Relaxed structures from a DFT study of these cases:
- C on Si's site with added H near the interface of SiO2 on the polar faces of 4H-SiC
- C on Si's site near the interface of SiO2 on the polar faces of 4H-SiC

They can include metastable forms and reference structures, such as a clean host or a free molecule. Learned potentials proposed many of the starting structures, and made any amorphous part.

A periodic cell (C92H9O63Si119, charge +2, net moment 1 μB), relaxed in HSE06:
283
Lattice="11.0972 0 0 -0.4268 11.089 0 -0.8096 0.6209 25.9901" pbc="T T T"
C 4.048 4.632 0.512
C 3.15 7.621 0.623
C 4.926 1.632 0.667
C 0.96 5.298 0.736
C 6.142 6.862 0.712
C 8.262 9.032 0.714
C 10.841 0.115 0.781
C 7.952 1.044 0.751
C 1.878 2.38 0.777
C 10.004 3.05 0.804
C 7.022 3.89 0.794
C 9.175 6.068 0.815
C 0.171 8.29 0.818
C 5.295 9.817 0.793
C 2.308 10.56 0.773
Si 3.618 2.897 1.247
Si 2.741 5.851 1.179
Si 5.726 5.13 1.303
Si 4.861 8.085 1.335
Si 7.023 10.326 1.287
Si 1.451 0.661 1.395
Si 6.588 2.176 1.368
Si 0.598 3.578 1.399
Si 8.727 4.321 1.402
Si -0.236 6.585 1.448
Si 7.842 7.321 1.357
Si 1.884 8.818 1.352
Si 9.971 9.5 1.389
Si 4.025 11.042 1.376
Si 9.623 1.365 1.515
C 2.744 5.846 3.134
C 3.614 2.9 3.175
C 5.72 5.115 3.207
C 7.867 7.322 3.243
C 4.868 8.075 3.224
C 1.898 8.806 3.244
C 7.026 10.314 3.206
C 1.462 0.668 3.275
C 9.595 1.39 3.349
C 6.587 2.154 3.254
C 0.612 3.612 3.276
C 8.728 4.361 3.276
C -0.23 6.574 3.302
C 9.991 9.523 3.272
C 4.028 11.037 3.256
Si 5.302 3.392 3.85
Si 2.335 4.129 3.826
Si 4.441 6.345 3.828
Si 6.583 8.573 3.84
Si 6.164 0.431 3.87
Si 3.179 1.181 3.863
Si 0.205 1.897 3.926
Si 8.292 2.638 3.898
Si 10.438 4.847 3.899
Si 7.43 5.599 3.861
Si 1.489 7.074 3.857
Si 9.573 7.806 3.895
Si 3.599 9.308 3.872
Si 0.611 10.027 3.887
Si 8.718 10.752 3.907
C 2.341 4.131 5.74
C 4.45 6.351 5.739
C 6.584 8.571 5.748
C 6.166 0.423 5.767
C 3.181 1.177 5.77
C 0.199 1.901 5.802
C 8.293 2.64 5.782
C 5.308 3.39 5.754
C 10.438 4.854 5.781
C 7.438 5.604 5.759
C 1.487 7.077 5.758
C 9.578 7.811 5.783
C 3.603 9.308 5.772
C 0.614 10.032 5.787
C 8.718 10.759 5.792
Si 1.479 0.672 6.401
Si 9.577 1.403 6.38
Si 6.58 2.148 6.375
Si 3.609 2.899 6.386
Si 0.638 3.633 6.377
Si 8.724 4.371 6.378
Si 5.725 5.121 6.365
Si 2.76 5.849 6.382
Si -0.223 6.582 6.375
Si 7.859 7.335 6.37
Si 4.881 8.073 6.377
Si 1.902 8.801 6.39
Si 10.002 9.535 6.404
Si 7.01 10.283 6.397
Si 4.033 11.03 6.392
C 1.479 0.676 8.298
C 9.579 1.403 8.258
C 6.577 2.143 8.264
C 3.613 2.894 8.291
C 0.646 3.633 8.259
C 8.73 4.372 8.267
C 5.727 5.127 8.258
C 2.761 5.85 8.286
C -0.219 6.587 8.26
C 7.858 7.346 8.26
C 4.887 8.075 8.289
C 1.904 8.804 8.288
C 10.002 9.541 8.302
C 7.013 10.293 8.304
C 4.034 11.028 8.303
Si 10.042 3.119 8.842
Si 6.991 3.873 8.837
Si 9.156 6.13 8.847
Si 7.876 0.943 8.892
Si 4.881 1.663 8.934
Si 1.911 2.408 8.919
Si 4.036 4.617 8.916
Si 1.055 5.349 8.9
Si 6.167 6.843 8.907
Si 3.185 7.573 8.916
Si 0.196 8.305 8.897
Si 8.287 9.054 8.916
Si 5.308 9.795 8.924
Si 2.328 10.529 8.914
Si -0.663 11.276 8.899
C 10.057 3.106 10.709
C 6.985 3.867 10.695
C 9.149 6.144 10.713
C 7.882 0.959 10.809
C 1.914 2.412 10.833
C 4.047 4.615 10.83
C 1.06 5.337 10.807
C 6.171 6.846 10.824
C 3.191 7.577 10.831
C 0.189 8.297 10.792
C 2.326 10.529 10.813
C -0.666 11.283 10.798
C 4.882 1.659 10.874
C 8.275 9.067 10.855
C 5.319 9.801 10.87
Si 8.734 4.364 11.099
Si 1.472 0.683 11.405
Si 9.598 1.44 11.429
Si 6.601 2.192 11.436
Si 0.611 3.621 11.445
Si 5.774 5.104 11.404
Si 2.766 5.842 11.439
Si -0.243 6.552 11.378
Si 1.889 8.803 11.413
Si 10.018 9.55 11.374
Si 7.023 10.34 11.36
Si 3.604 2.91 11.495
Si 7.866 7.316 11.477
Si 4.897 8.061 11.469
Si 4.013 11.013 11.472
C 8.757 4.303 12.824
C 9.976 9.548 13.241
O 7.073 10.637 13.156
C 1.476 0.672 13.278
C 5.836 5.09 13.293
C 2.785 5.831 13.339
C -0.217 6.481 13.268
C 1.837 8.797 13.292
C 9.582 1.428 13.433
C 6.621 2.195 13.389
C 0.569 3.6 13.41
C 8 7.191 13.418
C 4.824 8.039 13.416
C 4.041 10.969 13.408
C 3.59 2.92 13.468
Si 10.216 4.764 13.84
Si 7.675 5.38 13.83
Si 9.713 7.754 13.816
Si 6.153 0.487 13.934
Si 8.373 2.86 13.881
Si 4.523 6.257 13.924
Si 1.45 7.046 13.883
Si 0.587 10.044 13.878
Si 8.72 10.773 13.877
Si 3.165 1.153 13.959
Si 0.219 1.865 13.994
Si 5.348 3.432 13.977
Si 2.244 4.182 14.032
Si 3.489 9.218 14.05
C 5.965 8.354 14.23
C 7.222 8.055 14.458
C 8.757 4.351 15.149
H 1.287 7.115 15.328
O 9.716 7.934 15.444
O 8.471 10.381 15.437
O 0.626 10.211 15.526
O 5.777 11.405 15.528
O 2.938 1.023 15.591
O 5.518 3.634 15.611
O 1.982 4.473 15.646
O 4.706 6.137 15.556
O 0.369 1.633 15.699
O 3.267 8.952 15.666
Si 8.37 8.768 15.815
Si 1.525 0.521 16.207
H 8.744 4.393 16.233
Si 5.153 4.918 16.531
H -0.571 1.794 17.007
Si 6.272 0.634 17.106
Si 2.373 5.13 17.08
O 2.37 6.744 17.109
Si 3.023 8.232 17.116
O 7.601 1.583 17.255
O 3.849 4.57 17.418
O 8.299 8.692 17.4
O 4.986 1.461 17.64
O 6.23 5.308 17.668
O 1.607 0.428 17.813
O 4.488 8.131 17.776
O 10.149 1.764 17.949
O 6.01 10.316 17.874
O 2.06 9.12 18.068
O 1.475 4.533 18.289
Si 8.521 2.161 18.41
O 8.62 3.748 18.508
H -0.27 2.073 18.604
O 8.87 6.422 18.674
Si 5.493 8.994 18.682
Si 8.244 7.914 18.809
Si 1.458 10.338 18.942
Si 4.581 2.173 19.055
O 3.013 2.561 19.188
O 6.665 7.989 19.151
O 5.517 3.432 19.341
Si 5.838 5.013 19.259
Si 8.64 5.055 19.503
Si 1.908 3.661 19.596
O 0.026 10.105 19.623
O 8.24 1.361 19.748
H 4.762 5.853 19.767
O 0.497 2.926 20.049
O 9.032 8.658 19.979
O 4.74 9.493 19.995
O 4.989 1.099 20.17
O 7.178 5.19 20.159
O 2.463 10.706 20.166
O 9.784 4.777 20.592
Si 10.049 9.638 20.738
Si 4.019 10.758 20.665
O 2.435 4.568 20.838
Si -0.505 3.529 21.242
Si 8.663 1.089 21.304
O 9.193 10.882 21.323
O 9.566 2.383 21.675
O 1.044 6.606 21.727
O -0.296 8.881 21.939
O 7.314 0.937 22.174
Si 1.672 5.176 22.153
O 4.49 10.714 22.202
O 0.449 4.105 22.411
Si 0.193 7.564 22.722
Si 5.601 11.527 23.074
O 9.977 6.73 23.201
O 2.53 5.438 23.487
O 5.216 1.567 23.85
O 1.156 7.916 23.974
O 8.829 4.446 24.125
O 9.73 2.021 24.321
O 4.135 3.694 24.251
O 5.056 5.998 24.317
O 3.925 8.192 24.276
O 6.667 8.242 24.305
O 2.358 10.116 24.341
O 6.162 10.639 24.276
O -0.012 11.255 24.348
O 2.623 1.583 24.385
O 8.702 10.374 24.356
Si 9.582 5.861 24.501
Si 3.675 5.163 24.619
Si 4.073 2.201 24.777
Si 5.303 7.516 24.835
Si 2.424 8.561 24.758
Si 7.307 9.668 24.851
Si 1.488 11.325 24.922
Si 9.621 11.627 24.911
Si 8.784 3.112 25.075
O -0.1 5.674 25.311
O 7.435 2.135 25.365
O 8.548 6.757 25.371
H 0.988 3.008 25.673
H 6.243 4.496 25.689
H -0.659 8.866 25.713
H 4.456 10.452 25.691

A periodic cell (C92H9O63Si119, charge +1), relaxed in HSE06:
283
Lattice="11.0972 0 0 -0.4268 11.089 0 -0.8096 0.6209 25.9901" pbc="T T T"
C 4.058 4.632 0.514
C 3.168 7.622 0.644
C 7.961 1.045 0.741
C 4.933 1.631 0.656
C 0.967 5.297 0.732
C 6.154 6.861 0.715
C 8.271 9.03 0.711
C 10.848 0.112 0.778
C 1.884 2.379 0.771
C 10.011 3.05 0.803
C 7.029 3.888 0.79
C 9.182 6.065 0.814
C 0.18 8.287 0.815
C 5.303 9.814 0.79
C 2.315 10.558 0.769
Si 3.624 2.895 1.238
Si 2.748 5.849 1.177
Si 5.733 5.127 1.3
Si 4.874 8.083 1.34
Si 7.031 10.325 1.276
Si 1.456 0.659 1.387
Si 6.593 2.173 1.358
Si 0.603 3.576 1.394
Si 8.734 4.317 1.398
Si -0.229 6.581 1.443
Si 7.852 7.319 1.355
Si 1.892 8.816 1.35
Si 9.978 9.498 1.383
Si 4.031 11.041 1.366
Si 9.63 1.363 1.507
C 2.743 5.838 3.132
C 6.588 2.147 3.245
C 3.613 2.894 3.168
C 5.721 5.107 3.202
C 7.87 7.315 3.239
C 4.871 8.068 3.224
C 1.898 8.801 3.239
C 7.028 10.309 3.196
C 4.028 11.033 3.246
C 1.461 0.665 3.268
C 9.595 1.385 3.342
C 0.612 3.605 3.274
C 8.729 4.353 3.272
C -0.228 6.567 3.298
C 9.993 9.518 3.266
Si 5.301 3.381 3.842
Si 2.334 4.121 3.823
Si 4.439 6.336 3.821
Si 6.585 8.568 3.831
Si 6.163 0.425 3.859
Si 3.177 1.175 3.855
Si 0.203 1.892 3.925
Si 8.291 2.629 3.893
Si 10.438 4.84 3.895
Si 7.43 5.59 3.853
Si 1.49 7.067 3.852
Si 9.576 7.8 3.887
Si 3.599 9.303 3.862
Si 0.612 10.022 3.88
Si 8.719 10.747 3.899
C 5.301 3.372 5.745
C 2.331 4.12 5.739
C 7.431 5.589 5.747
C 4.441 6.336 5.728
C 6.58 8.56 5.733
C 6.159 0.411 5.753
C 3.172 1.169 5.759
C 0.189 1.893 5.803
C 8.286 2.627 5.777
C 10.432 4.845 5.777
C 1.482 7.068 5.751
C 9.576 7.802 5.772
C 3.596 9.299 5.758
C 0.613 10.026 5.776
C 8.715 10.75 5.781
Si 5.716 5.102 6.349
Si 7.855 7.321 6.348
Si 1.47 0.664 6.4
Si 9.567 1.391 6.385
Si 6.574 2.13 6.372
Si 3.6 2.887 6.382
Si 0.628 3.624 6.383
Si 8.717 4.356 6.372
Si 2.749 5.838 6.378
Si -0.227 6.573 6.37
Si 4.872 8.06 6.354
Si 1.897 8.793 6.383
Si 10.003 9.527 6.39
Si 7.005 10.273 6.381
Si 4.023 11.023 6.378
C 5.71 5.099 8.236
C 7.849 7.327 8.227
C 1.464 0.667 8.295
C 9.56 1.386 8.265
C 6.567 2.115 8.261
C 3.596 2.88 8.285
C 0.627 3.625 8.268
C 8.716 4.354 8.258
C 2.742 5.837 8.281
C -0.228 6.578 8.255
C 4.872 8.057 8.253
C 1.894 8.793 8.279
C 10.003 9.532 8.278
C 7.001 10.273 8.277
C 4.017 11.018 8.277
Si 6.976 3.847 8.827
Si 9.145 6.113 8.821
Si 7.858 0.906 8.91
Si 4.865 1.647 8.93
Si 1.892 2.398 8.924
Si 10.023 3.1 8.856
Si 4.014 4.601 8.908
Si 1.036 5.342 8.916
Si 6.15 6.818 8.852
Si 3.174 7.56 8.9
Si 0.186 8.297 8.897
Si 8.289 9.042 8.872
Si 5.29 9.782 8.886
Si 2.316 10.52 8.907
Si -0.678 11.263 8.905
C 10.023 3.087 10.727
C 6.964 3.828 10.68
C 9.134 6.125 10.685
C 6.148 6.812 10.749
C 7.855 0.896 10.843
C 1.883 2.408 10.834
C 4.013 4.603 10.818
C 1.03 5.343 10.835
C 3.18 7.563 10.819
C 0.182 8.293 10.793
C 8.288 9.041 10.768
C 5.287 9.779 10.791
C 2.31 10.521 10.8
C -0.687 11.271 10.801
C 4.858 1.644 10.862
Si 8.703 4.35 11.095
Si 7.843 7.316 11.329
Si 1.453 0.673 11.406
Si 6.581 2.144 11.447
Si 5.748 5.071 11.361
Si -0.282 6.565 11.401
Si 4.9 8.053 11.376
Si 1.888 8.798 11.415
Si 10.006 9.54 11.387
Si 6.996 10.239 11.383
Si 9.563 1.411 11.465
Si 3.577 2.895 11.495
Si 0.578 3.619 11.468
Si 2.749 5.842 11.458
Si 4.001 10.996 11.462
C 8.69 4.372 12.821
C 5.791 5.044 13.235
C 1.453 0.674 13.263
C -0.361 6.555 13.3
C 7.695 7.456 13.305
C 1.906 8.79 13.291
C 10.016 9.554 13.264
C 6.94 10.009 13.335
C 6.604 2.119 13.378
C 0.526 3.629 13.426
C 2.789 5.893 13.37
C 5.128 8.097 13.365
C 3.999 10.977 13.389
C 9.52 1.412 13.451
C 3.556 2.916 13.46
C 6.589 8.514 13.461
Si 7.559 5.466 13.786
Si 9.512 7.858 13.847
Si 8.31 2.886 13.879
Si 5.327 3.376 13.949
Si 10.149 4.809 13.854
Si 4.613 6.309 13.902
Si 1.388 7.087 13.904
Si 0.628 10.041 13.886
Si 8.683 10.68 13.94
Si 6.138 0.347 13.969
Si 3.134 1.144 13.96
Si 0.188 1.854 14.005
Si 3.613 9.221 14.012
Si 2.232 4.206 14.051
C 8.662 4.439 15.136
H 1.224 7.157 15.352
O 4.9 6.19 15.526
O 9.489 7.899 15.475
O 0.662 10.196 15.528
O 6.093 0.4 15.581
O 2.939 1.007 15.586
O 5.519 3.623 15.567
O 3.405 8.905 15.615
O 8.639 10.424 15.564
O 0.413 1.635 15.657
O 1.986 4.5 15.661
O 6.997 8.492 16.081
Si 1.519 0.526 16.228
H 8.637 4.481 16.221
Si 8.547 8.96 16.27
H 6.69 7.642 16.402
Si 5.214 4.91 16.497
Si 6.238 0.781 17.14
H 10.415 1.79 17.1
Si 2.421 5.152 17.091
O 2.51 6.765 17.059
Si 3.145 8.257 17.105
O 7.468 1.81 17.302
O 3.902 4.58 17.364
O 6.296 5.3 17.625
O 4.896 1.509 17.692
O 4.607 8.219 17.784
O 9.031 8.964 17.79
O 1.217 11.477 17.823
O 10.022 1.547 17.946
O 6.09 10.482 17.92
O 2.138 9.114 18.031
O 1.541 4.621 18.331
Si 8.619 2.172 18.385
O 8.736 3.795 18.503
Si 5.642 9.11 18.649
O 8.996 6.488 18.724
Si 1.509 10.307 18.939
Si 8.503 8.011 18.99
O 6.887 8.142 18.996
Si 4.571 2.231 19.114
Si 5.902 5.051 19.23
O 3.014 2.627 19.265
O 5.503 3.501 19.379
Si 8.723 5.08 19.492
Si 1.911 3.731 19.654
H 4.851 5.958 19.682
O 0.12 9.984 19.684
O 8.186 1.475 19.778
O 4.91 9.539 20.008
O 7.238 5.249 20.114
O 2.558 10.657 20.138
O 5.002 1.157 20.227
O 0.553 3.026 20.177
O 9.105 8.563 20.36
O 9.8 4.851 20.658
Si 4.102 10.769 20.655
O 2.459 4.676 20.875
Si -0.953 9.693 20.861
Si 8.698 1.169 21.276
Si -0.486 3.6 21.294
O 9.28 10.988 21.295
O 9.573 2.459 21.73
O 1.062 6.705 21.77
O -0.188 9.043 22.128
O 7.377 0.942 22.206
Si 1.674 5.258 22.178
O 4.541 10.713 22.208
O 0.443 4.216 22.486
Si 0.212 7.635 22.787
Si 5.647 11.545 23.067
O 9.982 6.795 23.227
O 2.55 5.509 23.511
O 5.242 1.584 23.841
O 8.833 4.462 24.125
O 1.158 7.891 24.078
O 4.114 3.7 24.241
O 9.753 2.033 24.337
O 5.084 5.993 24.331
O 3.94 8.186 24.291
O 6.678 8.249 24.304
O 2.373 10.107 24.348
O 6.174 10.658 24.296
O 2.64 1.572 24.377
O 8.716 10.375 24.358
O 0 11.26 24.351
Si 9.592 5.877 24.491
Si 3.686 5.176 24.618
Si 4.088 2.203 24.758
Si 5.321 7.515 24.838
Si 2.445 8.558 24.787
Si 7.317 9.676 24.846
Si 1.501 11.32 24.915
Si 9.632 11.631 24.905
Si 8.795 3.123 25.067
O -0.101 5.659 25.314
O 7.446 2.144 25.358
O 8.554 6.762 25.374
H 0.99 3.008 25.666
H 6.251 4.497 25.686
H -0.651 8.862 25.711
H 4.463 10.444 25.687

A periodic cell (C92H9O63Si119, charge +1), relaxed in HSE06:
283
Lattice="11.0972 0 0 -0.4268 11.089 0 -0.8096 0.6209 25.9901" pbc="T T T"
C 4.057 4.634 0.514
C 3.164 7.621 0.631
C 7.966 1.045 0.749
C 4.936 1.635 0.663
C 0.97 5.299 0.737
C 6.154 6.861 0.712
C 8.272 9.031 0.713
C 10.851 0.113 0.782
C 1.888 2.381 0.778
C 10.016 3.051 0.809
C 7.035 3.89 0.793
C 9.185 6.067 0.818
C 0.181 8.288 0.82
C 5.307 9.816 0.794
C 2.319 10.56 0.775
Si 3.629 2.899 1.244
Si 2.751 5.85 1.181
Si 5.736 5.128 1.3
Si 4.874 8.083 1.337
Si 7.036 10.326 1.284
Si 1.46 0.661 1.393
Si 6.6 2.176 1.364
Si 0.608 3.579 1.401
Si 8.739 4.319 1.405
Si -0.226 6.583 1.449
Si 7.853 7.32 1.355
Si 1.895 8.816 1.351
Si 9.98 9.499 1.387
Si 4.037 11.043 1.371
Si 9.635 1.365 1.514
C 2.753 5.841 3.139
C 3.624 2.899 3.175
C 5.732 5.109 3.206
C 7.879 7.316 3.242
C 4.881 8.069 3.225
C 1.909 8.801 3.241
C 7.038 10.312 3.206
C 1.471 0.668 3.273
C 6.6 2.152 3.251
C 0.621 3.609 3.281
C 8.739 4.356 3.28
C -0.219 6.568 3.304
C 10.001 9.52 3.271
C 4.04 11.035 3.251
C 9.605 1.389 3.35
Si 5.315 3.386 3.849
Si 2.343 4.124 3.831
Si 4.453 6.337 3.829
Si 6.597 8.568 3.838
Si 6.176 0.431 3.867
Si 3.189 1.178 3.856
Si 0.214 1.895 3.931
Si 8.303 2.634 3.904
Si 10.447 4.842 3.906
Si 7.441 5.592 3.862
Si 1.498 7.069 3.859
Si 9.585 7.801 3.893
Si 3.611 9.305 3.864
Si 0.624 10.024 3.879
Si 8.731 10.752 3.907
C 2.343 4.122 5.75
C 4.463 6.335 5.738
C 6.602 8.56 5.743
C 6.178 0.423 5.763
C 3.191 1.172 5.757
C 0.206 1.897 5.809
C 8.304 2.635 5.792
C 5.32 3.378 5.753
C 10.445 4.847 5.792
C 7.449 5.592 5.761
C 1.494 7.069 5.761
C 9.591 7.804 5.778
C 3.615 9.302 5.759
C 0.631 10.027 5.773
C 8.734 10.76 5.792
Si 1.492 0.665 6.392
Si 9.587 1.402 6.402
Si 6.594 2.144 6.392
Si 3.619 2.889 6.381
Si 0.639 3.625 6.398
Si 8.732 4.362 6.394
Si 5.741 5.102 6.372
Si 2.768 5.842 6.381
Si -0.219 6.575 6.386
Si 7.877 7.32 6.37
Si 4.892 8.064 6.359
Si 1.916 8.795 6.383
Si 10.023 9.53 6.388
Si 7.023 10.279 6.386
Si 4.044 11.027 6.38
C 4.895 8.064 8.249
C 1.494 0.666 8.281
C 9.588 1.405 8.291
C 6.596 2.139 8.293
C 3.624 2.882 8.279
C 0.638 3.623 8.294
C 8.737 4.36 8.287
C 5.745 5.097 8.269
C 2.767 5.842 8.28
C -0.221 6.575 8.28
C 7.881 7.322 8.258
C 1.919 8.793 8.277
C 10.03 9.535 8.27
C 7.023 10.281 8.272
C 4.045 11.024 8.277
Si 7.88 0.909 8.915
Si 4.893 1.652 8.934
Si 1.925 2.393 8.907
Si 10.024 3.129 8.909
Si 7.028 3.864 8.898
Si 4.037 4.604 8.903
Si 1.064 5.349 8.912
Si 9.159 6.092 8.889
Si 6.167 6.833 8.868
Si 3.205 7.567 8.906
Si 0.212 8.298 8.893
Si 8.313 9.053 8.868
Si 5.317 9.784 8.893
Si 2.346 10.52 8.899
Si -0.644 11.263 8.886
C 6.164 6.835 10.747
C 8.32 9.064 10.743
C 7.886 0.904 10.831
C 1.935 2.394 10.805
C 10.027 3.123 10.826
C 7.032 3.856 10.799
C 4.034 4.604 10.802
C 1.065 5.345 10.819
C 9.146 6.093 10.796
C 3.219 7.572 10.818
C 0.215 8.288 10.788
C 5.317 9.787 10.788
C 2.348 10.519 10.787
C -0.636 11.263 10.77
C 4.896 1.65 10.869
Si 7.85 7.363 11.342
Si 1.498 0.665 11.384
Si 9.61 1.378 11.414
Si 0.657 3.608 11.419
Si 8.735 4.36 11.385
Si 5.745 5.11 11.36
Si 2.779 5.856 11.439
Si -0.236 6.564 11.399
Si 4.933 8.076 11.447
Si 1.926 8.799 11.406
Si 10.036 9.536 11.362
Si 7.02 10.249 11.405
Si 6.616 2.137 11.456
Si 3.619 2.9 11.487
Si 4.037 10.992 11.463
C 1.504 0.667 13.239
C 5.734 5.111 13.207
C 7.742 7.512 13.203
C 10.057 9.529 13.234
C 9.617 1.349 13.339
C 0.658 3.587 13.323
C 8.642 4.477 13.295
C 2.793 5.903 13.344
C -0.28 6.548 13.315
C 1.938 8.801 13.279
C 6.986 10.109 13.298
C 6.636 2.113 13.406
C 5.113 8.128 13.394
C 4.03 10.978 13.387
C 3.623 2.922 13.458
Si 10.456 4.788 13.823
Si 7.35 5.777 13.806
Si 9.535 7.828 13.797
C 6.675 8.588 13.795
Si 8.378 2.613 13.854
Si 4.562 6.368 13.908
Si 1.446 7.112 13.9
Si 0.658 10.037 13.866
Si 8.721 10.677 13.868
Si 3.181 1.145 13.951
Si 0.251 1.842 13.959
Si 5.381 3.427 13.956
Si 2.309 4.209 14.021
Si 3.637 9.219 14.034
Si 5.743 11.42 13.975
C 9.166 3.951 14.84
O 6.835 8.566 15.225
H 7.368 5.821 15.279
H 1.266 7.183 15.343
O 9.396 7.878 15.417
O 4.747 6.176 15.527
O 0.678 10.207 15.505
O 8.662 10.448 15.494
O 2.954 1.028 15.573
O 0.427 1.646 15.611
O 5.608 3.682 15.565
O 1.951 4.504 15.614
H 8.621 4.465 15.623
O 3.352 8.918 15.636
O 5.635 11.447 15.584
Si 8.283 8.933 15.972
Si 1.53 0.538 16.2
Si 5.188 4.948 16.497
H 10.395 1.788 17.087
Si 2.388 5.129 17.068
O 2.423 6.744 17.071
Si 3.073 8.236 17.104
Si 6.199 0.686 17.152
O 7.438 1.707 17.296
O 3.865 4.537 17.324
O 8.414 8.83 17.542
O 4.866 1.426 17.707
O 6.232 5.331 17.655
O 4.516 8.142 17.804
O 1.216 11.503 17.794
O 9.999 1.53 17.926
O 6.017 10.352 17.893
O 2.088 9.117 18.036
O 1.506 4.573 18.298
Si 8.582 2.137 18.357
O 8.67 3.764 18.425
O 8.881 6.45 18.656
Si 5.518 9.028 18.695
Si 8.28 7.939 18.882
Si 1.469 10.332 18.918
Si 4.542 2.195 19.103
O 2.989 2.601 19.243
Si 5.855 5.021 19.247
O 6.69 8.018 19.159
O 5.483 3.458 19.335
Si 8.667 5.037 19.435
Si 1.882 3.7 19.631
O 0.054 10.027 19.61
O 8.153 1.47 19.763
H 4.79 5.881 19.751
O 4.772 9.527 20.015
O 7.207 5.182 20.117
O 9.042 8.613 20.111
O 4.958 1.15 20.25
O 0.532 2.986 20.161
O 2.474 10.692 20.152
O 9.777 4.811 20.575
Si 4.019 10.777 20.678
Si 10.065 9.676 20.751
O 2.429 4.648 20.853
Si 8.659 1.153 21.26
Si -0.517 3.577 21.258
O 9.212 10.95 21.265
O 9.547 2.436 21.714
O 1.052 6.687 21.746
O -0.287 8.975 22.006
O 7.338 0.935 22.191
Si 1.649 5.236 22.158
O 4.491 10.713 22.223
O 0.401 4.211 22.452
Si 0.186 7.627 22.739
Si 5.619 11.536 23.065
O 9.976 6.777 23.218
O 2.525 5.482 23.499
O 5.235 1.578 23.854
O 1.141 7.942 24.015
O 8.835 4.46 24.135
O 4.116 3.701 24.244
O 9.76 2.033 24.339
O 5.067 5.995 24.323
O 3.929 8.184 24.283
O 6.674 8.245 24.306
O 6.163 10.648 24.285
O 2.63 1.585 24.389
O 2.385 10.122 24.356
O 8.709 10.38 24.359
O 0 11.248 24.356
Si 9.596 5.875 24.494
Si 3.671 5.175 24.609
Si 4.083 2.206 24.767
Si 5.312 7.515 24.833
Si 2.432 8.564 24.766
Si 7.311 9.676 24.845
Si 1.5 11.325 24.922
Si 9.632 11.63 24.907
Si 8.801 3.12 25.073
O -0.092 5.672 25.315
O 7.454 2.138 25.365
O 8.561 6.764 25.378
H 0.996 3.013 25.674
H 6.257 4.498 25.689
H -0.649 8.861 25.715
H 4.471 10.449 25.692
